Relaxed surfaces of Si3N4 (P31c)

Miller indices refer to the conventional cell with roughly a = 7.8 Å, c = 5.6 Å. A slab's termination, or an adsorbate's site, needn't be the most stable one. Unless it was free, the lattice is the bulk crystal's, which may come from another functional.

A (10-11) slab (48 N and 36 Si atoms), relaxed in r2SCAN+rVV10 with the first 30 atoms held:
84
Lattice="7.7433 0 0 3.8716 8.7452 0 0 0 26.3574" pbc="T T F"
N 6.534 5.098 10.889
N 7.743 2.547 11.164
N 6.534 0.025 11.475
Si 1.629 2.106 11.539
N 4.898 2.386 11.45
Si 6.428 1.69 11.887
N 9.431 6.195 11.923
N 2.452 3.447 12.271
Si 5.221 7.913 12.482
Si 6.428 5.211 12.6
N 1.688 0.85 12.737
Si 10.045 7.619 12.727
Si 4.093 3.183 12.781
Si 9.372 4.794 12.948
N 6.5 6.884 13.054
N 4.898 4.658 13.209
N 7.743 4.348 13.316
N 3.872 7.324 13.39
N 6.5 1.842 13.615
N 8.9 8.231 13.878
N 3.872 2.095 14.107
Si 4.093 5.828 14.227
Si 2.301 1.391 14.281
Si 7.43 3.048 14.411
N 2.452 5.279 14.398
Si 7.43 7.456 14.381
Si 5.221 1.097 14.527
N 1.157 2.416 15.086
N 6.534 8.701 15.193
N 7.743 6.15 15.469
N 3.955 7.615 6.681
N 8.906 7.319 7.26
N 3.228 5.057 7.439
Si 5.352 7.401 7.425
Si 10.483 6.752 7.474
N 1.546 2.633 7.706
N 6.395 8.629 7.909
Si 2.266 3.951 8.394
Si 4.715 4.606 8.36
Si 8.052 8.227 8.369
N 5.626 6.065 8.48
Si 1.646 1.258 8.588
Si 6.411 1.704 8.586
N 6.343 3.377 8.694
N 4.889 1.046 8.862
N 7.732 0.729 8.978
N 3.745 3.659 9.341
N 10.479 6.931 9.336
N 8.866 4.672 9.533
N 7.802 7.294 9.837
Si 4.031 2.127 9.972
Si 7.415 3.888 10.003
Si 6.262 6.578 10.02
Si 11.317 8.163 10.109
N 2.441 1.512 10.158
Si 9.146 6.249 10.181
N 5.061 7.572 10.797
N 6.542 3.637 15.788
Si 9.392 5.707 15.845
N 4.871 5.991 15.774
N 5.546 1.061 16.237
Si 6.405 5.304 16.153
N 10.17 7.084 16.559
Si 1.382 2.817 16.755
Si 2.581 0.067 16.903
Si 6.186 2.472 17.006
N 9.474 4.462 17.062
Si 4.043 6.784 17.094
N 2.668 1.741 17.328
Si 9.383 8.428 17.342
N 4.925 8.259 17.531
N 7.783 2.225 17.688
N 7.723 8 17.728
N 6.461 5.505 17.904
Si 7.738 0.639 18.224
N 5.086 3.117 18.165
N 3.829 5.728 18.439
Si 3.506 2.627 18.482
Si 7.707 6.48 18.493
N 6.294 0.159 18.733
Si 5.174 4.753 18.807
Si 2.251 4.95 18.777
N 8.88 5.982 19.442
N 2.731 3.532 19.559

A (21-30) slab (80 N and 60 Si atoms), relaxed in r2SCAN+rVV10 with the first 45 atoms held:
140
Lattice="5.6133 0 0 0 20.4868 0 0 0 26.0221" pbc="T T F"
N 1.277 5.367 10.847
N 4.084 1.227 10.97
N 1.277 0.625 11.086
N 2.587 7.761 11.164
N 5.394 7.799 11.157
Si 3.972 12.905 11.301
N 1.161 14.633 11.288
N 3.968 14.633 11.288
Si 2.809 4.917 11.558
N 1.277 17.422 11.929
Si 2.809 18.263 11.963
N 0.321 10.243 12.132
N 2.587 3.33 12.232
N 5.394 3.304 12.202
Si 3.972 2.316 12.319
N 4.084 17.222 12.509
Si 1.165 0.114 12.743
Si 0.002 8.63 12.668
Si 3.972 15.509 12.778
Si 2.809 7.55 12.876
N 4.084 12.282 12.918
N 3.127 5.853 12.977
Si 1.165 14.373 12.996
Si 0.002 17.903 13.002
N 2.587 19.64 13.001
N 5.394 19.627 13.038
Si 1.165 3.073 13.193
Si 0.002 11.514 13.262
N 1.277 12.683 13.382
N 4.084 8.543 13.505
N 1.277 7.941 13.621
N 2.587 15.077 13.699
N 5.394 15.116 13.692
N 1.161 1.463 13.822
N 3.968 1.463 13.822
Si 3.972 20.222 13.836
Si 2.809 12.234 14.093
N 1.277 4.252 14.464
Si 2.809 5.093 14.498
N 5.394 10.621 14.737
N 0.321 17.56 14.667
N 2.587 10.646 14.767
Si 3.972 9.633 14.853
N 4.084 4.051 15.043
Si 0.002 15.947 15.203
N 5.549 8.683 6.833
N 1.199 2.633 6.858
N 0.334 16.083 6.922
Si 2.614 3.216 7.327
N 4.052 2.402 7.444
N 2.698 9.17 7.409
Si 4.135 8.407 7.528
Si 3.986 0.52 7.622
N 3.343 11.778 7.694
Si 5.582 3.106 7.865
N 2.648 4.881 7.858
N 5.394 4.893 7.898
N 4.192 18.292 7.878
Si 1.137 8.821 7.958
Si 0.14 14.835 7.957
Si 5.585 17.347 7.95
Si 1.207 5.705 8.159
N 1.35 18.458 8.22
Si 1.159 20.073 8.322
Si 2.987 13.135 8.507
N 4.17 14.383 8.527
Si 2.881 10.525 8.644
N 1.335 13.806 8.578
N 2.568 0.446 8.662
N 5.393 0.43 8.677
Si 4.018 5.538 8.746
N 1.218 7.214 8.8
N 4.006 7.21 8.784
Si 2.947 18.061 8.952
N 1.242 10.046 9.232
N 0.293 2.922 9.58
N 5.494 16.38 9.556
N 2.653 16.527 9.724
N 4.141 9.806 9.756
Si 4.012 15.507 9.815
Si 5.61 1.327 10.164
Si 3.978 8.167 10.235
Si 1.156 13.279 10.225
N 2.684 12.506 10.259
Si 2.829 0.21 10.385
N 4.074 4.919 10.359
Si 0.035 10.568 10.368
N 3.103 19.02 10.44
Si 1.168 7.088 10.499
N 5.424 12.282 10.548
Si 1.207 16.242 10.64
Si 5.605 4.17 10.74
Si 3.981 2.32 15.341
Si 1.194 7.454 15.304
Si 2.792 14.885 15.406
N 2.613 6.488 15.51
N 3.137 13.184 15.501
N 4.077 19.608 15.475
Si 1.212 1.241 15.554
Si 0.023 4.519 15.636
Si 1.173 10.375 15.675
Si 0.003 18.861 15.801
N 5.497 6.402 15.865
N 1.27 20.021 15.931
N 4.076 15.866 16.029
N 2.628 1.901 16.223
N 5.494 2.146 16.159
N 1.239 15.162 16.202
N 4.014 8.801 16.347
Si 3.934 7.11 16.366
N 1.203 8.807 16.356
Si 2.803 19.607 16.718
N 1.242 11.585 16.902
Si 2.746 12.398 16.964
N 2.623 17.948 17.304
N 5.437 17.936 17.287
N 0.298 4.414 17.357
N 3.929 11.329 17.501
Si 4.012 16.923 17.462
Si 0.056 6.013 17.81
Si 0.008 2.74 17.879
Si 4.006 9.663 17.887
Si 2.801 1.683 18.04
N 4.057 6.586 18.006
Si 5.532 11.684 17.966
Si 1.182 14.623 17.952
Si 1.231 17.288 17.954
N 3.058 0.019 18.127
Si 1.186 8.79 18.118
N 2.624 13.651 18.136
N 5.48 13.438 18.377
N 1.169 7.067 18.521
N 4.142 2.494 18.602
N 5.586 9.924 18.589
Si 4.07 14.403 18.555
N 1.355 2.2 18.696
N 2.766 8.949 18.802
N 4.085 15.987 18.841
N 1.217 15.972 18.908
Si 2.859 7.177 19.164

A (10-12) slab (64 N and 48 Si atoms), relaxed in r2SCAN+rVV10 with the first 46 atoms held:
112
Lattice="7.7433 0 0 0 14.5391 0 0 0 24.0609" pbc="T T F"
Si 6.428 1.484 10.286
N 2.663 5.217 10.265
N 6.5 12.505 10.257
Si 1.629 0.983 10.495
N 0 0.448 10.715
N 4.898 0.776 10.704
N 3.872 7.718 10.715
Si 2.301 11.877 10.76
N 3.872 12.601 10.803
Si 5.5 7.186 10.942
N 1.026 7.48 10.941
Si 5.221 11.524 10.908
Si 5.221 4.101 10.973
Si 2.301 3.747 11.121
N 6.5 2.949 11.214
Si 2.556 6.685 11.152
N 2.663 10.236 11.207
Si 7.43 13.421 11.375
N 3.872 3.269 11.666
N 5.56 5.631 11.714
N 1.157 12.618 11.833
N 2.452 1.017 12.023
Si 4.093 1.592 12.023
N 6.324 8.25 12.038
N 1.157 3.991 12.401
Si 0.221 7.847 12.447
N 5.56 10.978 12.519
Si 7.43 3.101 12.651
N 2.629 6.319 12.846
Si 2.556 9.837 12.875
N 6.534 13.57 12.854
Si 5.5 9.336 13.084
N 0 1.532 13.304
Si 6.173 5.691 13.349
N 3.872 8.801 13.304
N 1.026 9.129 13.293
N 0 6.415 13.392
Si 1.629 1 13.531
N 4.898 1.294 13.53
Si 1.349 5.338 13.497
Si 1.349 12.454 13.562
Si 6.428 0.499 13.741
Si 6.173 12.1 13.71
N 6.534 4.05 13.796
N 2.629 11.302 13.803
Si 3.558 7.235 13.964
N 6.254 5.877 6.964
N 1.237 1.675 7.262
N 5.442 8.747 7.388
Si 0.013 5.687 7.547
N 2.791 4.041 7.607
Si 7.619 0.99 7.729
Si 5.475 7.16 7.813
N 7.014 11.222 7.876
N 3.809 6.612 8.049
Si 2.529 7.667 8.041
N 7.736 13.839 7.953
N 0.15 4.129 8.148
N 0.992 6.966 8.117
Si 1.614 3.054 8.172
N 4.964 13.557 8.312
Si 6.317 3.624 8.397
Si 6.072 9.826 8.45
Si 6.4 12.747 8.494
N 6.433 1.899 8.573
N 2.426 9.246 8.596
Si 0.769 10.495 8.591
Si 1.504 13.445 8.57
Si 3.515 4.995 8.701
N 1.658 11.867 9.124
N 5.064 4.307 9.263
N 7.566 9.339 9.3
N 2.488 14.442 9.444
N 6.305 7.026 9.45
Si 0.122 7.707 9.505
N 4.967 10.225 9.764
Si 4.205 13.97 9.752
N 1.698 2.605 9.924
Si 3.525 9.33 10.007
N 7.742 11.614 14.228
N 1.692 13.981 14.315
N 5.017 6.441 14.445
N 2.402 2.16 14.569
N 6.285 9.41 14.634
Si 0.214 9.954 14.664
Si 4.046 1.768 14.98
N 5.079 12.267 14.953
N 1.678 4.786 15.113
Si 3.563 11.482 15.279
N 6.297 0.101 15.482
Si 6.471 3.751 15.531
N 2.623 7.397 15.475
Si 1.592 3.108 15.8
N 4.915 2.992 15.855
Si 4.744 13.664 15.865
N 3.743 0.456 16.005
N 7.687 2.568 15.966
Si 2.402 8.992 16.024
Si 5.337 9.023 15.976
N 3.85 9.894 16.005
Si 2.515 5.83 16.12
N 0.986 9.721 16.125
Si 2.225 14.073 16.062
Si 5.469 6.305 16.244
Si 7.564 0.894 16.283
N 6.602 5.13 16.415
N 3.186 12.681 16.406
Si 3.911 3.808 16.92
N 3.953 5.505 16.927
N 1.025 0.136 17.019
N 5.53 7.803 16.975
N 2.422 3.275 17.233

A (21-31) slab (80 N and 60 Si atoms), relaxed in r2SCAN+rVV10 with the first 52 atoms held:
140
Lattice="9.5639 0 0 -3.4545 13.1932 0 0 0 25.0761" pbc="T T F"
N 8.714 0.32 10.406
Si -2.745 12.754 10.461
N 0.637 5.474 10.615
Si 2.122 8.664 10.693
N 4.594 1.36 10.901
N -0.841 10.089 10.862
Si 0.475 11.209 10.851
N 1.954 10.356 11.042
Si 4.997 5.063 11.247
N 3.322 5.511 11.199
N 6.081 6.41 11.286
N 4.703 10.533 11.48
N 7.039 2.25 11.568
N 0.617 2.918 11.733
N -1.038 7.424 11.743
Si 7.815 0.718 11.815
N -2.489 12.046 12.017
Si 0.215 4.589 12.051
Si 3.152 11.07 12.079
N 3.056 12.802 12.107
N 2.104 7.892 12.248
Si -1.098 9.069 12.234
N 0.307 12.333 12.163
Si 4.96 0.393 12.288
Si 7.36 6.344 12.448
N 8.104 4.763 12.466
Si 2.578 6.259 12.592
Si 6.008 10.814 12.592
N 5.419 4.234 12.716
Si 6.979 3.475 12.771
N 6.907 9.388 12.925
Si -1.172 12.578 13.003
N 8.882 0.81 13.172
Si 0.635 1.93 13.161
N 1.299 5.274 13.211
N 2.114 1.076 13.352
N 0.027 9.425 13.509
Si 1.702 8.977 13.557
N 2.786 10.324 13.596
N 4.863 1.254 13.79
N 3.744 6.164 13.878
N 6.886 6.832 14.043
Si 4.521 4.631 14.125
N 5.232 11.338 14.053
N 7.235 2.766 14.327
Si 3.312 1.791 14.389
N 3.216 3.522 14.417
Si 6.484 8.503 14.361
N 0.467 3.053 14.473
Si 5.172 12.983 14.544
Si 1.665 4.307 14.598
N -1.19 11.806 14.558
N 1.795 2.72 6.741
N 0.442 7.612 6.938
N 3.752 8.164 7.052
N 1.651 12.554 7.065
N 4.272 4.076 7.33
Si 1.221 6.302 7.441
N 8.598 0.067 7.577
N 6.997 4.407 7.613
N 0.195 4.959 7.568
Si 3.162 2.94 7.667
Si 3.343 9.57 7.731
Si 0.754 3.344 7.826
Si 5.327 0.753 7.87
N 1.771 10.032 7.91
Si -1.388 5.385 8.008
Si 0.772 11.428 7.963
Si 0.524 8.838 8.052
N -0.661 10.103 8.1
N 3.883 1.516 8.343
Si 5.482 4.663 8.28
Si 5.482 11.857 8.259
Si 3.848 7.222 8.411
N 2.505 6.119 8.529
N 4.502 10.545 8.52
N 5.282 6.381 8.738
Si 8.269 1.121 8.819
N 6.546 1.472 8.863
N -0.243 2.487 8.952
N -1.516 6.618 9.191
N 2.072 3.509 9.305
N -2.731 11.544 9.26
Si -1.8 10.077 9.389
N 0.395 12.211 9.491
Si 6.463 7.121 9.728
N 0.813 8.141 9.707
N 6.462 8.884 9.722
Si 3.461 0.691 9.775
N 3.623 8.425 9.828
Si 2.208 5.118 9.905
N 5.423 3.977 9.968
Si 4.889 9.608 9.978
Si 1.026 2.39 10.143
N 1.813 0.854 10.228
Si 5.855 2.355 10.25
Si -0.227 6.932 10.299
N 4.808 8.668 14.847
Si 4.065 10.28 14.772
Si 6.183 1.55 14.891
Si -0.722 10.186 14.856
Si 3.625 7.388 15.056
N 2.103 8.176 15.067
N 7.124 0.157 15.339
Si 8.568 3.309 15.298
Si 6.895 5.775 15.444
N 5.567 4.704 15.506
N -1.991 9.194 15.521
N -1.153 4.998 15.689
N 0.171 0.153 15.84
N 2.915 1.019 15.915
Si -1.645 12.814 15.971
N 1.595 5.187 16.104
N 0.448 10.091 16.139
N 5.416 2.054 16.371
N 3.694 10.78 16.41
Si 1.269 8.612 16.552
N 3.874 6.669 16.652
Si 4.312 0.891 16.808
Si 0.069 5.656 16.843
N 6.719 6.949 16.78
N -0.036 7.434 16.769
Si -1.582 8.113 16.756
N 8.6 2.549 16.874
Si 3.339 12.426 16.853
Si 8.644 0.871 16.993
Si 5.353 3.723 17.034
Si 3.062 5.173 16.953
Si 0.309 11.43 17.124
N 1.581 12.577 17.19
Si 5.218 7.456 17.348
N -1.15 12.065 17.389
N 3.765 3.887 17.582
Si 3.632 9.539 17.623
Si 8.115 3.913 17.929
N 2.15 8.947 17.923
N 4.301 13.139 17.998
N 6.526 4.062 18.135
N 5.064 8.869 18.113
N -0.236 4.947 18.299

A (3-1-21) slab (80 N and 60 Si atoms), relaxed in r2SCAN+rVV10 with the first 51 atoms held:
140
Lattice="9.5639 0 0 3.4545 13.1932 0 0 0 25.5298" pbc="T T F"
N 10.236 12.786 10.612
Si 6.859 5.472 10.723
N 5.294 4.766 10.787
Si 9.343 11.327 10.903
N 8.116 4.341 11.121
N 2.117 1.212 11.339
Si 3.512 2.263 11.29
N 3.664 9.854 11.313
Si 11.801 13.071 11.261
N 4.97 1.36 11.513
N 6.523 9.495 11.48
N 10.405 10.089 11.474
N 8.456 1.542 11.74
Si 7.695 8.23 11.679
N 10.193 6.185 11.854
N 3.483 6.41 11.898
N 6.969 6.696 11.949
N 8.17 11.764 12.107
Si 4.388 4.98 12.256
N 3.334 3.593 12.388
Si 9.17 4.895 12.399
N 5.311 11.791 12.502
Si 6.77 10.847 12.56
Si 3.81 10.931 12.643
N 12.053 12.046 12.629
Si 4.962 0.169 12.768
Si 2.003 0.283 12.802
Si 2.025 6.651 12.797
N 10.076 3.507 12.922
Si 10.154 9.386 13.033
N 8.589 8.68 13.097
Si 9.183 2.047 13.213
N 11.41 8.255 13.431
N 3.504 0.575 13.623
Si 2.077 3.792 13.571
N 5.411 5.126 13.649
Si 6.807 6.176 13.6
N 6.363 0.216 13.79
N 0.681 0.81 13.784
N 8.265 5.274 13.824
N 2.187 5.456 14.05
Si 10.99 12.144 13.989
N 3.924 10.099 14.164
N 6.777 10.324 14.209
N 10.264 10.61 14.259
N 8.01 2.485 14.417
Si 7.683 8.894 14.566
N 6.628 7.507 14.698
Si 2.901 8.809 14.709
N 5.151 2.512 14.812
Si 6.61 1.567 14.87
N 9.506 1.701 6.741
Si 0.729 0.375 7.216
N 7.15 11.728 7.226
N 10.156 11.947 7.342
N 3.821 12.003 7.274
N 1.573 3.939 7.433
Si 9.803 2.968 7.767
N 8.275 3.986 7.804
N 5.375 4.042 7.919
N 9.996 9.037 7.897
Si 10.738 10.519 7.858
Si 8.621 12.116 7.911
Si 6.768 3.293 8.209
Si 8.488 5.597 8.262
N 7.055 8.948 8.293
Si 6.629 10.693 8.36
N 1.98 0.813 8.467
Si 1.802 5.14 8.45
N 4.928 0.522 8.726
Si 3.505 1.38 8.682
Si 6.269 7.629 8.879
Si 8.718 9.185 8.903
Si 3.745 11.585 8.875
N 9.976 5.981 9.005
N 7.089 6.179 9.11
N 11.967 10.502 9.058
N 3.26 5.583 9.167
Si 4.449 4.265 9.293
N 5.223 10.711 9.292
N 8.438 10.865 9.44
N 6.982 2.254 9.532
N 9.776 2.546 9.539
N 3.618 2.781 9.646
N 4.88 7.887 9.768
Si 1.059 1.096 9.959
Si 5.918 0.993 10.098
N 3.503 12.889 10.081
N 11.613 7.887 10.222
Si 3.478 6.932 10.267
N 8.748 8.123 10.309
Si 10.105 7.078 10.361
Si 8.372 2.728 10.488
Si 5.11 9.519 10.504
Si 11.745 9.586 10.483
Si 3.662 1.609 15.005
N 2.345 2.767 14.956
Si 8.235 4.055 15.037
Si 5.305 4.187 15.151
Si 5.342 10.541 15.159
Si 0.441 0.076 15.342
N 3.838 7.471 15.274
N 11.866 12.637 15.391
Si 2.972 6.006 15.493
N 5.141 12.135 15.775
Si 10.003 10.149 15.922
N 9.619 4.076 15.98
N 6.851 4.482 15.962
Si 5.432 7.678 15.996
N 8.541 9.216 16.025
N 3.986 4.786 16.098
N 11.454 9.158 16.121
Si 1.212 2.832 16.285
N 5.66 9.349 16.396
N 3.768 0.754 16.476
N 6.582 1.097 16.528
N 0.576 1.304 16.569
N 1.735 6.375 16.654
Si 11.014 12.913 16.946
N 9.988 11.451 17.021
Si 7.057 5.726 17.098
Si 6.208 12.67 17.13
Si 10.195 5.144 17.164
Si 11.147 7.945 17.235
N 5.789 6.687 17.279
Si 7.17 9.581 17.283
Si 3.541 3.834 17.451
N 7.23 11.281 17.501
Si 5.122 1.332 17.563
N 1.824 3.846 17.633
N 8.671 5.991 17.745
N 4.717 2.908 17.983
Si 8.691 11.94 17.982
Si 0.451 0.375 18.071
N 11.983 12.992 18.296
Si 8.795 7.675 18.393
N 5.386 13.095 18.534
N 10.357 8.111 18.625
N 7.533 8.65 18.595
N 5.325 0.155 18.744
